Relaxed structures from a DFT study of Ta on Ti's site in TiN (Fm-3m)

They can include metastable forms and reference structures, such as a clean host or a free molecule. Learned potentials proposed many of the starting structures, and made any amorphous part.

A periodic cell (N64TaTi63), relaxed in PBEsol:
128
Lattice="0 8.4076 8.4076 8.4076 0 8.4076 8.4076 8.4076 0" pbc="T T T"
N 2.1 2.103 2.101
N 4.202 4.205 2.103
Ti 6.306 4.207 2.102
N 6.304 6.307 2.101
Ti 8.403 6.292 2.117
Ti 6.29 8.408 2.118
N 8.405 8.408 2.127
Ti 10.52 8.408 2.118
Ti 4.199 0.003 4.203
Ti 2.1 2.103 4.203
N 4.201 2.105 4.203
Ti 6.302 2.104 4.204
Ti 0 4.205 4.204
N 2.101 4.205 4.203
Ti 4.199 4.204 4.203
N 6.302 4.205 4.204
Ti 8.409 4.204 4.203
Ti 2.101 6.306 4.205
N 4.202 6.306 4.203
Ti 6.303 6.307 4.203
N 8.405 6.305 4.209
Ti 10.508 6.307 4.202
N 6.301 8.409 4.209
Ti 8.408 8.41 4.198
N 10.51 8.409 4.209
N 8.405 10.513 4.208
Ti 6.288 0.001 6.288
Ti 4.206 2.102 6.307
N 6.304 2.103 6.306
Ti 8.403 2.119 6.29
Ti 2.098 4.208 6.305
N 4.202 4.205 6.304
Ti 6.306 4.205 6.305
N 8.405 4.211 6.303
Ti 10.505 4.205 6.305
N 2.099 6.308 6.306
Ti 4.203 6.308 6.306
N 6.304 6.307 6.305
Ti 8.403 6.309 6.307
N 10.507 6.307 6.305
Ti 12.614 6.309 6.307
N 4.207 8.409 6.303
Ti 6.305 8.407 6.305
N 8.406 8.41 6.305
Ti 10.506 8.407 6.305
N 12.604 8.409 6.303
Ti 4.203 10.51 6.307
N 6.304 10.511 6.305
Ti 8.403 10.511 6.308
N 10.507 10.511 6.305
N 8.405 12.607 6.303
Ta 8.407 0.003 8.408
Ti 6.287 2.12 8.408
N 8.405 2.129 8.406
Ti 10.524 2.12 8.407
N 6.301 4.211 8.407
Ti 8.409 4.199 8.407
N 10.51 4.211 8.407
Ti 12.607 4.204 8.407
Ti 2.118 6.289 8.407
N 4.207 6.305 8.407
Ti 6.302 6.307 8.406
N 8.406 6.307 8.408
Ti 10.509 6.308 8.407
N 12.604 6.305 8.407
Ti 14.693 6.29 8.407
N 2.125 8.408 8.406
Ti 4.195 8.41 8.406
N 6.304 8.41 8.408
Ti 8.408 8.41 8.407
N 10.508 8.41 8.408
Ti 12.612 8.41 8.407
N 14.686 8.408 8.407
N 4.207 10.513 8.407
Ti 6.303 10.512 8.406
N 8.406 10.511 8.408
Ti 10.508 10.512 8.406
N 12.604 10.513 8.407
N 6.301 12.608 8.407
Ti 8.408 12.616 8.407
N 10.509 12.607 8.407
Ti 12.606 12.612 8.407
N 8.405 14.691 8.406
Ti 6.306 4.206 10.509
N 8.405 4.211 10.512
Ti 10.505 4.205 10.509
Ti 4.204 6.309 10.508
N 6.304 6.307 10.508
Ti 8.403 6.31 10.509
N 10.507 6.307 10.509
Ti 12.613 6.308 10.508
N 4.206 8.409 10.511
Ti 6.306 8.407 10.51
N 8.406 8.41 10.509
Ti 10.506 8.408 10.511
N 12.604 8.409 10.512
Ti 4.204 10.51 10.507
N 6.304 10.511 10.508
Ti 8.403 10.51 10.508
N 10.507 10.511 10.509
Ti 12.612 10.51 10.507
N 14.711 10.511 10.509
Ti 16.81 10.525 10.522
N 8.405 12.607 10.511
Ti 10.505 12.616 10.51
N 12.609 12.613 10.51
N 10.507 14.715 10.508
N 8.406 6.305 12.605
N 6.302 8.409 12.606
Ti 8.408 8.41 12.614
N 10.509 8.409 12.606
Ti 12.606 8.411 12.612
N 8.405 10.513 12.606
Ti 10.509 10.511 12.612
N 12.61 10.513 12.611
Ti 14.71 10.511 12.611
N 10.509 12.613 12.611
Ti 12.606 12.612 12.611
N 14.71 12.613 12.611
N 12.609 14.713 12.611
Ti 14.71 14.714 12.612
N 8.406 8.408 14.688
Ti 10.523 8.408 14.695
N 10.507 10.51 14.713
N 12.609 12.613 14.711
Ti 14.713 12.615 14.712
N 14.711 14.715 14.713
Ti 16.81 14.698 14.696
